Relaxed structures from a DFT study of a regular Zn-O bond near the interface of amorphous SiO2 on amorphous InGaZnO4 (model 2)

They can include metastable forms and reference structures, such as a clean host or a free molecule. Learned potentials proposed many of the starting structures, and made any amorphous part.

A reaction's end (Ga20H2In20O151Si35Zn20), relaxed in r2SCAN:
248
Lattice="11 0 0 0 11 0 0 0 26.7144" pbc="T T T"
In 8.396 5.795 0.099
In 10.981 9.042 0.062
O 3.514 9.069 0.146
Zn 9.008 1.169 0.237
O 6.97 1.467 0.167
Zn 10.719 3.52 0.619
O 7.225 3.971 0.552
O 6.707 6.925 0.741
O 6.798 9.5 0.902
Zn 5.887 0.183 0.992
O 9.734 10.554 0.989
Ga 2.529 10.532 1.103
Zn 2.66 7.581 1.247
O 9.719 7.817 1.293
Zn 2.335 2.554 1.747
O 3.955 6.257 1.689
O 4.215 0.06 1.792
O 9.527 2.416 1.787
O 1.431 9.186 1.815
O 1.008 4.084 2.021
O 9.074 5.338 2.101
O 1.608 0.851 2.163
In 8.482 9.245 2.269
Zn 10.7 6.571 2.355
Zn 10.552 0.739 2.451
In 7.891 3.45 2.595
In 5.72 6.671 2.59
O 1.481 6.845 2.942
O 3.517 3.337 2.978
In 2.834 5.259 3.188
O 6.596 2.016 3.365
O 7.466 7.655 3.455
Ga 4.556 10.275 3.46
O 8.932 10.836 3.54
O 6.75 5.082 3.646
Ga 1.618 8.602 3.64
O 3.526 8.768 3.702
O 6.359 10.206 3.747
In 0.057 3.628 3.806
Ga 8.488 5.998 3.843
Zn 4.813 2.412 4.02
Zn 1.909 0.843 4.269
O 0.155 1.655 4.254
Ga 7.354 0.685 4.436
O 9.142 4.084 4.412
O 4.439 6.271 4.411
O 10.064 6.751 4.429
O 3.853 0.642 4.484
O 0.907 10.027 4.617
O 1.539 4.658 5.082
Zn 6.883 8.699 5.108
Zn 10.079 0.107 5.154
Ga 5.729 5.159 5.334
Ga 3.715 7.731 5.444
O 1.789 7.792 5.54
O 4.566 3.658 5.599
O 8.632 1.363 5.652
O 5.029 9.028 5.954
Ga 2.763 3.632 6.132
In 0.245 6.345 6.123
O 6.657 6.749 6.125
O 8.314 9.58 6.087
O 6.178 0.977 6.218
O 2.359 1.815 6.278
In 9.038 3.263 6.423
O 7.042 4.242 6.406
In 4.301 0.093 6.497
Ga 1.085 9.493 6.46
O 10.982 10.984 6.933
O 3.98 6.68 7.012
O 9.558 5.32 7.131
O 2.691 9.9 7.246
Zn 7.861 0.405 7.287
Zn 6.15 2.701 7.253
Ga 7.742 5.81 7.323
Ga 0.89 1.496 7.414
O 10.891 3.035 7.43
O 10.87 8.327 7.435
Zn 5.567 7.759 7.476
Ga 9.051 8.851 7.567
O 2.804 4.127 7.895
O 8.037 2.287 8.131
O 1.071 6.108 8.179
Ga 2.978 5.967 8.35
O 8.225 7.413 8.366
O 4.427 0.638 8.563
Zn 0.026 4.51 8.694
O 8.37 10.14 8.768
Zn 3.346 2.517 8.857
O 5.411 3.074 8.994
O 5.423 8.742 9.041
O 1.671 1.45 9.088
O 7.214 5.247 9.063
In 3.55 9.726 9.146
Ga 0.673 7.827 9.214
O 2.59 7.756 9.523
Ga 8.59 2.707 9.814
O 4.194 5.768 9.783
Ga 8.74 6.172 9.815
Ga 5.674 4.653 9.909
O 0.507 9.588 10.003
Zn 9.833 10.588 10.001
O 9.96 1.52 10.144
O 9.492 4.383 10.181
O 10.369 7.06 10.256
In 7.049 8.943 10.282
In 5.279 1.35 10.409
Ga 0.682 2.025 10.501
O 3.696 2.663 10.84
O 1.034 3.844 10.822
O 3.508 10.633 11.019
O 7.355 2.148 11.105
Ga 3.753 7.098 11.09
O 7.918 7.127 11.171
O 6.101 10.626 11.282
O 8.74 9.749 11.497
Ga 2.735 3.934 11.644
O 5.944 4.762 11.735
In 1.584 10.175 11.691
O 5.349 7.874 11.83
Zn 10.559 4.632 11.966
O 0.891 1.143 12.084
O 3.011 5.71 12.207
In 9.703 7.968 12.222
O 2.759 8.305 12.227
In 7.621 0.378 12.451
Zn 6.92 3.393 12.665
In 4.423 9.659 12.701
In 6.737 6.43 12.77
O 10.837 6.28 12.88
Zn 1.551 7.053 13.072
O 0.356 9.11 13.205
O 2.577 3.451 13.417
O 6.209 1.845 13.498
O 8.088 4.696 13.579
O 10.321 3.405 13.666
O 2.43 10.581 13.746
O 8.255 7.556 13.8
O 8.918 0.581 13.929
In 0.986 2.074 13.908
O 5.596 10.483 14.137
In 3.502 5.085 14.245
O 5.315 6.191 14.367
Si 1.157 9.881 14.432
H 10.564 6.688 14.543
Si 9.138 4.012 14.637
Si 5.621 0.977 14.744
O 0.15 0.031 15.011
O 2.22 6.541 15.047
O 10.388 7.45 15.146
O 4.177 1.554 15.224
Si 9.51 10.897 15.232
Si 8.3 7.973 15.387
O 8.239 2.975 15.503
O 4.115 8.261 15.526
Si 5.388 7.255 15.633
O 6.659 8.186 15.601
O 8.955 9.438 15.579
O 1.679 2.494 15.742
O 1.561 8.979 15.706
O 9.815 4.921 15.829
H 10.931 7.363 15.935
Si 2.628 7.814 15.992
O 6.591 1.045 16.051
Si 3.208 2.441 16.14
O 3.935 4.008 16.144
O 9.221 0.782 16.547
Si 7.95 1.769 16.541
O 8.427 6.951 16.661
O 5.154 6.266 16.905
Si 9.32 5.716 17.168
Si 4.719 4.795 17.401
O 2.632 7.567 17.576
O 3.219 1.988 17.678
O 5.993 3.957 17.845
O 7.845 2.247 18.079
O 10.544 6.289 18.082
O 8.453 4.806 18.164
O 0.784 0.823 18.392
Si 7.395 3.688 18.615
O 3.693 4.882 18.62
Si 2.054 1.809 18.779
Si 2.622 7.967 19.146
O 1.428 3.224 19.245
O 9.884 9.823 19.234
O 3.027 9.504 19.421
Si 10.881 0.093 19.541
Si 10.876 6.61 19.655
O 1.159 7.582 19.691
O 2.912 1.123 19.974
O 3.677 7.091 19.983
Si 3.828 5.499 20.122
O 7.274 3.702 20.215
O 9.959 1.18 20.337
O 0.149 5.202 20.43
O 9.724 7.479 20.414
Si 2.583 10.635 20.507
Si 1.278 4.045 20.633
Si 9.31 9.038 20.583
O 0.986 10.53 20.601
O 5.282 5.282 20.721
O 2.673 4.795 20.997
O 7.72 9.094 20.953
Si 6.446 4.418 21.408
Si 9.419 0.634 21.778
O 0.999 2.942 21.786
O 9.847 10.023 21.816
O 7.796 0.581 21.887
O 3.214 10.495 21.958
Si 7.264 10.054 22.215
O 5.745 3.272 22.29
O 7.346 5.419 22.266
O 5.673 9.921 22.318
O 10.063 1.563 22.926
Si 4.402 10.615 23.023
Si 0.484 2.311 23.178
O 4.845 1.105 23.445
O 9.63 5.006 23.41
O 8.774 7.409 23.351
Si 8.253 5.873 23.524
Si 5.246 2.642 23.664
O 7.87 9.763 23.699
O 1.392 1.25 24.029
O 3.893 3.37 24.231
O 0.489 3.509 24.247
O 0.938 6.033 24.298
O 3.866 9.888 24.349
Si 8.868 8.668 24.372
Si 10.78 4.917 24.515
O 6.418 2.852 24.776
O 3.225 7.335 24.833
O 10.317 9.143 24.826
O 7.557 5.635 24.932
Si 2.045 6.388 25.422
Si 3.995 8.662 25.379
O 5.581 8.345 25.454
Si 1.19 1.282 25.657
Si 3.43 3.537 25.766
O 8.155 8.199 25.782
O 2.719 4.971 25.968
O 10.23 4.926 26.062
O 10.765 1.844 26.186
O 2.354 2.37 26.29
O 1.518 10.82 26.26
Si 6.347 2.929 26.399
Si 6.738 8.27 26.547
O 1.29 7.174 26.614
O 4.739 3.194 26.707

A reaction's end (Ga20H2In20O151Si35Zn20), relaxed in r2SCAN:
248
Lattice="11 0 0 0 11 0 0 0 26.7144" pbc="T T T"
In 8.399 5.802 0.101
In 10.972 9.049 0.062
Zn 9.014 1.177 0.23
O 6.972 1.474 0.157
O 3.506 9.051 0.167
O 7.233 3.975 0.549
Zn 10.72 3.528 0.606
O 6.71 6.923 0.758
O 6.772 9.5 0.905
Zn 5.881 0.195 0.978
O 9.725 10.56 0.989
Ga 2.526 10.528 1.102
Zn 2.636 7.562 1.239
O 9.71 7.821 1.29
Zn 2.345 2.556 1.715
O 3.942 6.247 1.686
O 4.212 0.064 1.788
O 9.531 2.425 1.787
O 1.418 9.187 1.813
O 1.012 4.082 2.007
O 9.075 5.34 2.101
O 1.609 0.859 2.152
In 8.466 9.245 2.263
Zn 10.551 0.736 2.442
Zn 10.686 6.583 2.363
In 7.882 3.448 2.587
In 5.702 6.671 2.593
O 1.472 6.844 2.938
O 3.519 3.331 2.959
In 2.82 5.248 3.182
O 6.589 2.008 3.355
O 7.454 7.653 3.456
Ga 4.549 10.271 3.452
O 8.923 10.83 3.538
O 6.737 5.077 3.637
Ga 1.621 8.6 3.637
O 3.525 8.762 3.704
In 0.04 3.619 3.78
Ga 8.474 5.997 3.839
O 6.349 10.197 3.752
Zn 4.803 2.4 4.01
O 0.148 1.65 4.243
Zn 1.905 0.844 4.258
Ga 7.344 0.677 4.428
O 9.132 4.084 4.405
O 4.416 6.262 4.416
O 10.048 6.755 4.431
O 3.844 0.632 4.483
O 0.906 10.025 4.614
Zn 10.073 0.111 5.144
O 1.525 4.649 5.065
Zn 6.868 8.692 5.11
Ga 5.713 5.146 5.321
Ga 3.705 7.717 5.461
O 1.782 7.786 5.54
O 8.618 1.361 5.641
O 4.553 3.647 5.587
O 5.016 9.016 5.969
Ga 2.749 3.629 6.121
In 0.235 6.338 6.113
O 6.633 6.739 6.105
O 8.289 9.588 6.094
O 6.162 0.967 6.215
O 2.347 1.81 6.276
In 9.02 3.26 6.411
O 7.026 4.232 6.399
In 4.286 0.079 6.5
Ga 1.075 9.494 6.454
O 10.968 10.983 6.926
O 3.969 6.672 7.041
O 9.527 5.323 7.131
Zn 6.135 2.69 7.24
Zn 7.849 0.4 7.276
Ga 7.709 5.805 7.311
O 2.674 9.889 7.258
Ga 0.871 1.498 7.407
O 10.876 3.038 7.404
O 10.856 8.332 7.428
Zn 5.564 7.75 7.485
Ga 9.039 8.849 7.563
O 2.8 4.124 7.881
O 8.026 2.275 8.126
O 1.045 6.096 8.163
O 8.163 7.427 8.338
Ga 2.947 5.96 8.367
O 4.414 0.614 8.568
Zn 10.961 4.521 8.663
Zn 3.33 2.503 8.828
O 8.369 10.139 8.776
O 5.404 3.064 8.979
O 1.654 1.444 9.078
O 7.141 5.28 9.056
O 5.388 8.697 9.074
Ga 0.647 7.825 9.204
In 3.527 9.707 9.164
O 2.557 7.733 9.527
Ga 8.574 2.684 9.812
Ga 8.684 6.184 9.795
Ga 5.627 4.634 9.915
O 4.084 5.693 9.872
O 0.478 9.572 10.046
Zn 9.826 10.602 10.016
O 9.965 1.529 10.142
O 9.45 4.384 10.144
O 10.292 7.09 10.183
In 7.051 8.971 10.244
In 5.263 1.347 10.401
Ga 0.694 2.018 10.512
O 3.679 2.664 10.796
O 1.03 3.844 10.832
O 3.481 10.6 11.039
O 7.338 2.13 11.109
Ga 3.697 7.078 11.148
O 7.866 7.151 11.154
O 6.078 10.616 11.264
O 8.723 9.762 11.514
Ga 2.741 3.947 11.617
O 5.92 4.729 11.742
In 1.551 10.144 11.738
Zn 10.518 4.644 11.91
O 5.28 7.845 11.906
O 0.893 1.13 12.093
In 9.656 7.99 12.207
O 2.68 8.277 12.232
O 2.975 5.695 12.338
In 7.564 0.353 12.488
Zn 6.965 3.385 12.662
In 6.718 6.409 12.746
In 4.402 9.656 12.735
O 10.727 6.315 12.757
Zn 1.447 7.012 13.024
O 2.711 3.319 13.355
O 0.348 9.092 13.374
O 6.165 1.892 13.528
O 8.154 4.715 13.497
O 10.426 3.481 13.661
O 2.494 10.565 13.722
O 8.98 0.701 13.843
O 8.178 7.595 13.813
In 1.036 2.094 13.909
O 5.771 10.474 14.084
In 3.65 4.877 14.257
O 5.395 6.055 14.392
Si 1.248 9.913 14.515
Si 9.221 4.103 14.589
Si 5.677 0.956 14.765
O 0.215 0.123 14.975
O 1.106 6.947 15.09
H 0.297 7.471 15.068
Si 9.565 10.977 15.129
O 4.171 1.282 15.27
Si 8.107 8.13 15.338
O 3.89 7.917 15.42
O 8.985 9.486 15.353
O 8.346 3.038 15.45
O 1.812 2.587 15.716
Si 5.289 7.118 15.656
O 6.508 8.166 15.688
O 9.856 5.059 15.766
O 1.695 9.145 15.841
O 2.812 5.795 15.991
O 6.655 1.144 16.06
O 4.242 3.714 16.142
Si 2.373 7.623 16.06
Si 3.307 2.294 16.171
H 2.051 5.267 16.272
O 9.244 0.785 16.485
Si 8.044 1.859 16.511
O 8.749 7.227 16.507
O 5.312 6.139 16.946
Si 9.382 5.869 17.098
Si 4.776 4.678 17.402
O 3.199 1.822 17.695
O 2.468 7.63 17.672
O 8.059 2.408 18.03
O 5.994 3.862 18.023
O 8.315 5.046 17.983
O 10.572 6.277 18.13
O 0.757 0.729 18.413
O 3.661 4.799 18.549
Si 7.492 3.804 18.602
Si 2.026 1.718 18.793
O 1.397 3.151 19.207
Si 2.576 7.93 19.24
O 9.86 9.744 19.271
Si 10.853 0.018 19.571
O 3.027 9.442 19.578
Si 10.862 6.565 19.718
O 1.144 7.527 19.865
O 2.863 1.08 20.026
O 3.676 6.999 19.955
Si 3.824 5.405 20.057
O 7.485 3.841 20.215
O 9.92 1.117 20.338
O 0.124 5.123 20.436
O 9.676 7.41 20.456
Si 1.263 3.97 20.602
O 5.287 5.169 20.635
Si 9.272 8.974 20.624
Si 2.544 10.605 20.598
O 0.945 10.487 20.658
O 2.671 4.706 20.943
O 7.678 9.046 20.977
Si 6.51 4.44 21.373
Si 9.382 0.591 21.785
O 0.982 2.871 21.757
O 9.799 9.976 21.848
O 7.759 0.548 21.88
O 3.151 10.528 22.065
Si 7.218 10.029 22.22
O 5.865 3.251 22.255
O 7.283 5.509 22.277
O 5.623 9.91 22.312
O 10.033 1.527 22.924
Si 4.396 10.64 23.06
Si 0.454 2.281 23.159
O 4.886 1.127 23.433
O 9.585 5.014 23.396
O 8.784 7.432 23.37
Si 8.227 5.908 23.528
Si 5.308 2.662 23.631
O 7.811 9.758 23.716
O 1.375 1.242 24.02
O 3.95 3.4 24.185
O 0.451 3.504 24.199
O 0.911 6.03 24.276
Si 8.846 8.695 24.385
O 3.91 9.945 24.424
Si 10.751 4.913 24.486
O 6.462 2.869 24.763
O 3.182 7.38 24.803
O 10.287 9.199 24.836
O 7.541 5.665 24.942
Si 2.026 6.399 25.39
Si 3.986 8.667 25.393
O 5.56 8.299 25.468
Si 1.198 1.287 25.647
Si 3.452 3.553 25.715
O 8.144 8.212 25.797
O 2.731 4.986 25.911
O 10.217 4.918 26.04
O 10.778 1.851 26.187
O 2.371 2.386 26.245
O 1.527 10.827 26.256
Si 6.36 2.939 26.383
O 1.272 7.167 26.597
Si 6.723 8.262 26.556
O 4.75 3.209 26.672

A reaction's end (Ga20H2In20O151Si35Zn20), relaxed in r2SCAN:
248
Lattice="11 0 0 0 11 0 0 0 26.7144" pbc="T T T"
In 8.394 5.779 0.099
In 10.983 9.039 0.082
Zn 9.017 1.163 0.242
O 6.977 1.449 0.159
O 3.516 9.049 0.173
O 7.242 3.95 0.542
Zn 10.72 3.518 0.624
O 6.712 6.906 0.761
O 6.788 9.484 0.916
Zn 5.892 0.176 1
O 9.733 10.552 1.004
Ga 2.536 10.523 1.121
Zn 2.647 7.561 1.252
O 9.721 7.816 1.309
Zn 2.346 2.555 1.732
O 3.949 6.244 1.695
O 4.221 0.055 1.803
O 9.528 2.413 1.793
O 1.426 9.182 1.823
O 1.009 4.078 2.023
O 9.069 5.331 2.103
O 1.616 0.855 2.166
In 8.477 9.237 2.282
Zn 10.693 6.564 2.368
Zn 10.553 0.733 2.457
In 7.883 3.44 2.594
In 5.709 6.665 2.602
O 1.477 6.84 2.948
O 3.53 3.335 2.961
In 2.828 5.249 3.196
O 6.591 2.004 3.365
O 7.456 7.647 3.469
Ga 4.551 10.267 3.472
Ga 1.612 8.598 3.649
O 8.924 10.824 3.554
O 6.739 5.072 3.651
O 3.517 8.762 3.712
In 0.047 3.62 3.804
Ga 8.476 5.989 3.845
O 6.352 10.194 3.759
Zn 4.806 2.404 4.021
Zn 1.904 0.843 4.274
O 0.145 1.648 4.25
Ga 7.343 0.674 4.443
O 9.13 4.078 4.41
O 4.426 6.268 4.423
O 10.053 6.745 4.43
O 3.846 0.636 4.491
O 0.899 10.025 4.625
O 1.53 4.654 5.076
Zn 6.868 8.69 5.123
Zn 10.075 0.111 5.159
Ga 5.716 5.152 5.339
Ga 3.701 7.725 5.46
O 1.774 7.79 5.549
O 4.552 3.652 5.595
O 8.618 1.353 5.658
O 5.013 9.023 5.966
Ga 2.752 3.634 6.136
In 0.232 6.346 6.121
O 6.639 6.741 6.137
O 8.282 9.578 6.119
O 6.164 0.972 6.224
O 2.342 1.817 6.274
In 9.008 3.256 6.416
O 7.022 4.235 6.419
In 4.284 0.091 6.508
Ga 1.068 9.494 6.471
O 10.971 10.988 6.94
O 3.961 6.678 7.031
O 9.527 5.323 7.128
Zn 7.844 0.397 7.298
Zn 6.127 2.691 7.262
Ga 7.713 5.803 7.344
O 2.673 9.896 7.257
Ga 0.876 1.504 7.414
O 10.868 3.036 7.403
O 10.845 8.331 7.446
Zn 5.55 7.755 7.488
Ga 9.027 8.845 7.593
O 2.788 4.14 7.892
O 8.02 2.281 8.137
O 1.033 6.102 8.173
Ga 2.943 5.979 8.369
O 8.181 7.414 8.392
O 4.406 0.628 8.566
Zn 10.939 4.533 8.64
O 8.36 10.136 8.801
Zn 3.318 2.55 8.884
O 5.377 3.075 8.992
O 1.653 1.475 9.088
O 7.174 5.245 9.085
O 5.404 8.73 9.057
Ga 0.638 7.822 9.225
In 3.534 9.711 9.159
O 2.551 7.742 9.509
Ga 8.572 2.708 9.819
O 4.131 5.745 9.83
Ga 8.691 6.173 9.849
Ga 5.63 4.645 9.928
O 0.486 9.584 10.031
Zn 9.823 10.593 10.028
O 9.945 1.528 10.16
O 9.487 4.388 10.159
O 10.317 7.069 10.254
In 7.039 8.925 10.287
In 5.241 1.34 10.408
Ga 0.672 2.043 10.511
O 3.694 2.684 10.863
O 1.056 3.834 10.892
O 3.507 10.666 11.018
O 7.321 2.159 11.1
Ga 3.7 7.071 11.141
O 7.867 7.114 11.22
O 6.094 10.618 11.272
O 8.733 9.739 11.538
Ga 2.768 3.955 11.715
In 1.581 10.164 11.702
O 5.903 4.757 11.751
O 5.31 7.87 11.849
Zn 10.608 4.721 11.917
O 0.878 1.115 12.072
O 2.732 8.346 12.172
O 2.959 5.724 12.299
In 9.64 7.95 12.27
In 7.608 0.391 12.427
Zn 6.885 3.394 12.675
In 4.44 9.682 12.687
In 6.632 6.424 12.819
O 10.79 6.33 12.884
Zn 1.458 7.188 13.097
O 0.36 9.062 13.347
O 6.183 1.838 13.507
O 2.602 3.418 13.472
O 8.063 4.737 13.541
O 10.375 3.506 13.678
O 2.474 10.555 13.733
O 8.931 0.791 13.851
In 0.98 2.102 13.861
O 8.165 7.568 13.863
O 5.735 10.432 14.125
In 3.205 5.149 14.442
O 5.161 6.299 14.426
Si 1.184 9.946 14.473
Si 9.155 4.116 14.586
Si 5.696 0.928 14.761
O 0.155 0.151 14.887
O 2.237 6.942 14.93
Si 9.524 0.03 15.108
O 4.219 1.347 15.28
O 8.967 9.538 15.302
Si 8.191 8.131 15.377
O 8.298 3.064 15.47
O 1.735 2.273 15.747
H 0.653 5.195 15.724
O 9.82 5.069 15.771
Si 5.297 7.249 15.759
O 4.141 8.385 15.831
O 6.649 8.091 15.87
O 1.548 9.228 15.869
O 1.51 4.801 15.95
O 6.671 1.111 16.061
H 1.344 3.837 16.064
O 3.988 3.845 16.137
Si 2.58 8.013 16.094
Si 3.274 2.278 16.16
O 9.258 0.823 16.486
Si 8.03 1.867 16.516
O 8.952 7.317 16.539
O 5.072 6.162 16.953
Si 9.368 5.884 17.121
Si 4.67 4.671 17.417
O 2.469 7.561 17.629
O 3.229 1.886 17.716
O 5.935 3.842 17.908
O 8.184 5.114 17.902
O 8.035 2.442 18.025
O 10.538 6.142 18.204
O 0.788 0.732 18.43
Si 7.421 3.838 18.543
O 3.629 4.761 18.624
Si 2.058 1.721 18.814
Si 2.566 7.898 19.207
O 1.417 3.14 19.258
O 9.887 9.737 19.283
O 2.997 9.424 19.508
Si 10.876 0.016 19.582
Si 10.859 6.516 19.759
O 1.139 7.49 19.828
O 2.909 1.049 20.02
O 3.664 6.997 19.952
Si 3.806 5.407 20.109
O 7.419 3.879 20.153
O 9.94 1.109 20.353
O 0.132 5.101 20.522
O 9.694 7.397 20.482
Si 9.298 8.966 20.635
Si 2.565 10.573 20.575
Si 1.276 3.952 20.657
O 5.271 5.206 20.686
O 0.967 10.482 20.668
O 2.67 4.71 21.014
O 7.704 9.036 20.986
Si 6.505 4.449 21.374
Si 9.401 0.58 21.799
O 1.012 2.831 21.789
O 7.778 0.534 21.891
O 9.824 9.967 21.859
O 3.188 10.452 22.031
Si 7.245 10.012 22.235
O 5.879 3.249 22.253
O 7.323 5.493 22.264
O 5.653 9.88 22.33
O 10.042 1.514 22.945
Si 4.411 10.611 23.05
Si 0.467 2.257 23.19
O 4.879 1.114 23.388
O 9.605 4.994 23.407
O 8.805 7.413 23.381
Si 8.247 5.889 23.531
Si 5.311 2.642 23.621
O 7.84 9.744 23.728
O 1.384 1.215 24.044
O 3.955 3.377 24.187
O 0.469 3.488 24.22
O 0.927 6.016 24.289
Si 8.866 8.673 24.401
O 3.917 9.938 24.421
Si 10.767 4.898 24.502
O 6.464 2.83 24.758
O 3.195 7.372 24.813
O 7.544 5.641 24.934
O 10.305 9.176 24.855
Si 2.042 6.388 25.403
Si 3.996 8.664 25.401
O 5.572 8.301 25.475
Si 1.207 1.273 25.671
Si 3.462 3.536 25.72
O 8.155 8.187 25.805
O 2.751 4.973 25.914
O 10.224 4.907 26.052
O 10.785 1.84 26.203
O 2.379 2.375 26.258
O 1.534 10.814 26.277
Si 6.367 2.912 26.38
O 1.287 7.153 26.61
Si 6.733 8.249 26.565
O 4.761 3.189 26.671

A reaction's end (Ga20H2In20O151Si35Zn20), relaxed in r2SCAN:
248
Lattice="11 0 0 0 11 0 0 0 26.7144" pbc="T T T"
In 8.396 5.796 0.101
In 10.98 9.043 0.063
O 3.513 9.07 0.148
Zn 9.008 1.17 0.239
O 6.969 1.469 0.17
Zn 10.719 3.521 0.621
O 7.224 3.973 0.555
O 6.707 6.926 0.743
O 6.797 9.502 0.904
Zn 5.887 0.185 0.994
O 9.734 10.556 0.991
Ga 2.528 10.534 1.104
Zn 2.659 7.583 1.248
O 9.718 7.819 1.294
Zn 2.335 2.556 1.748
O 3.955 6.259 1.69
O 4.214 0.062 1.794
O 9.527 2.418 1.789
O 1.43 9.188 1.816
O 1.008 4.086 2.023
O 9.074 5.34 2.103
O 1.608 0.853 2.165
In 8.482 9.247 2.27
Zn 10.699 6.573 2.356
Zn 10.551 0.741 2.453
In 7.89 3.452 2.596
In 5.72 6.672 2.592
O 1.48 6.847 2.944
O 3.515 3.338 2.981
In 2.834 5.261 3.189
O 6.596 2.018 3.367
O 7.465 7.657 3.457
Ga 4.555 10.277 3.461
O 8.931 10.838 3.542
O 6.749 5.084 3.648
Ga 1.618 8.604 3.641
O 3.525 8.77 3.704
O 6.358 10.208 3.749
In 0.056 3.629 3.807
Ga 8.488 6 3.844
Zn 4.813 2.414 4.022
Zn 1.909 0.845 4.27
O 0.155 1.657 4.256
Ga 7.353 0.687 4.437
O 9.141 4.086 4.413
O 4.438 6.273 4.413
O 10.064 6.753 4.431
O 3.852 0.643 4.486
O 0.906 10.029 4.619
O 1.538 4.66 5.084
Zn 6.882 8.701 5.11
Zn 10.079 0.108 5.155
Ga 5.729 5.161 5.335
Ga 3.714 7.733 5.446
O 1.789 7.793 5.542
O 4.566 3.66 5.601
O 8.631 1.364 5.653
O 5.028 9.03 5.956
Ga 2.763 3.634 6.133
In 0.245 6.346 6.125
O 6.657 6.751 6.127
O 8.314 9.582 6.088
O 6.178 0.978 6.219
O 2.359 1.817 6.28
In 9.038 3.265 6.424
O 7.042 4.244 6.408
In 4.3 0.095 6.499
Ga 1.084 9.495 6.461
O 10.982 10.986 6.935
O 3.979 6.682 7.014
O 9.557 5.322 7.133
O 2.69 9.902 7.248
Zn 7.86 0.407 7.289
Zn 6.149 2.703 7.254
Ga 7.742 5.812 7.325
Ga 0.889 1.498 7.416
O 10.891 3.036 7.432
O 10.869 8.329 7.437
Zn 5.566 7.76 7.478
Ga 9.05 8.853 7.569
O 2.803 4.128 7.897
O 8.037 2.289 8.132
O 1.071 6.109 8.181
Ga 2.977 5.968 8.352
O 8.224 7.415 8.368
O 4.426 0.639 8.565
Zn 0.026 4.511 8.696
O 8.37 10.141 8.77
Zn 3.346 2.518 8.858
O 5.41 3.075 8.996
O 5.422 8.744 9.043
O 1.671 1.451 9.089
O 7.213 5.249 9.064
In 3.549 9.727 9.148
Ga 0.673 7.828 9.216
O 2.59 7.757 9.525
Ga 8.59 2.708 9.815
O 4.193 5.769 9.785
Ga 8.739 6.173 9.816
Ga 5.673 4.655 9.91
O 0.507 9.589 10.005
Zn 9.833 10.589 10.002
O 9.96 1.521 10.145
O 9.491 4.385 10.184
O 10.368 7.061 10.258
In 7.049 8.944 10.282
In 5.279 1.351 10.411
Ga 0.681 2.026 10.503
O 3.696 2.665 10.841
O 1.033 3.845 10.824
O 3.507 10.634 11.021
O 7.354 2.149 11.107
Ga 3.752 7.099 11.092
O 7.917 7.129 11.172
O 6.1 10.627 11.283
O 8.74 9.75 11.498
Ga 2.734 3.935 11.645
O 5.945 4.762 11.736
In 1.583 10.176 11.693
O 5.348 7.875 11.832
Zn 10.558 4.631 11.969
O 0.89 1.144 12.085
O 3.01 5.712 12.209
In 9.702 7.969 12.224
O 2.758 8.307 12.23
In 7.621 0.379 12.452
Zn 6.919 3.394 12.667
In 4.423 9.66 12.701
In 6.737 6.431 12.771
O 10.836 6.28 12.882
Zn 1.55 7.054 13.075
O 0.355 9.11 13.207
O 2.576 3.452 13.418
O 6.209 1.845 13.5
O 8.088 4.695 13.581
O 10.32 3.404 13.667
O 2.428 10.584 13.749
O 8.255 7.556 13.801
O 8.915 0.578 13.933
In 0.987 2.073 13.91
O 5.593 10.484 14.139
In 3.502 5.085 14.247
O 5.315 6.191 14.369
Si 1.155 9.882 14.434
H 10.561 6.688 14.541
Si 9.138 4.01 14.64
Si 5.62 0.977 14.746
O 0.148 0.031 15.015
O 2.22 6.541 15.05
O 10.385 7.448 15.147
O 4.176 1.555 15.225
Si 9.508 10.895 15.236
Si 8.301 7.971 15.389
O 8.239 2.974 15.506
O 4.115 8.261 15.527
Si 5.388 7.256 15.634
O 6.659 8.185 15.603
O 8.955 9.436 15.584
O 1.678 2.496 15.743
O 1.56 8.979 15.707
O 9.816 4.919 15.831
H 10.93 7.362 15.935
Si 2.629 7.815 15.994
O 6.589 1.046 16.053
Si 3.207 2.442 16.142
O 3.935 4.009 16.146
Si 7.949 1.768 16.544
O 9.219 0.78 16.551
O 8.425 6.946 16.661
O 5.153 6.267 16.907
Si 9.32 5.714 17.17
Si 4.719 4.796 17.403
O 2.633 7.569 17.578
O 3.219 1.989 17.68
O 5.994 3.959 17.847
O 7.842 2.245 18.081
O 10.543 6.29 18.083
O 8.455 4.803 18.167
O 0.783 0.824 18.393
Si 7.395 3.688 18.618
O 3.692 4.883 18.622
Si 2.054 1.81 18.781
Si 2.622 7.968 19.148
O 1.428 3.225 19.246
O 9.883 9.825 19.235
O 3.026 9.505 19.422
Si 10.881 0.094 19.543
Si 10.875 6.612 19.656
O 1.159 7.584 19.692
O 2.911 1.124 19.976
O 3.676 7.092 19.985
Si 3.828 5.5 20.124
O 7.274 3.702 20.218
O 9.958 1.181 20.339
O 0.149 5.203 20.431
O 9.723 7.48 20.414
Si 2.583 10.636 20.508
Si 1.277 4.046 20.634
Si 9.31 9.039 20.584
O 0.985 10.531 20.602
O 5.282 5.283 20.722
O 2.673 4.796 20.998
O 7.719 9.095 20.954
Si 6.446 4.42 21.41
Si 9.418 0.636 21.779
O 0.998 2.944 21.788
O 9.847 10.024 21.817
O 7.796 0.582 21.888
O 3.213 10.496 21.959
Si 7.264 10.056 22.216
O 5.744 3.274 22.293
O 7.346 5.421 22.267
O 5.673 9.923 22.32
O 10.062 1.564 22.927
Si 4.401 10.616 23.024
Si 0.483 2.312 23.18
O 4.844 1.107 23.446
O 9.629 5.008 23.411
O 8.773 7.411 23.353
Si 8.253 5.875 23.525
Si 5.245 2.643 23.666
O 7.87 9.765 23.7
O 1.391 1.251 24.031
O 3.893 3.372 24.233
O 0.488 3.51 24.248
O 0.937 6.034 24.3
Si 8.867 8.67 24.373
O 3.866 9.889 24.351
Si 10.779 4.919 24.517
O 6.418 2.853 24.779
O 3.224 7.337 24.835
O 10.316 9.145 24.827
O 7.557 5.636 24.934
Si 2.044 6.39 25.424
Si 3.994 8.664 25.381
O 5.58 8.347 25.456
Si 1.189 1.283 25.658
Si 3.429 3.539 25.769
O 8.155 8.201 25.784
O 2.718 4.973 25.97
O 10.23 4.927 26.064
O 10.764 1.845 26.188
O 2.353 2.372 26.292
O 1.517 10.822 26.262
Si 6.346 2.931 26.402
Si 6.738 8.272 26.549
O 1.289 7.175 26.616
O 4.738 3.196 26.709
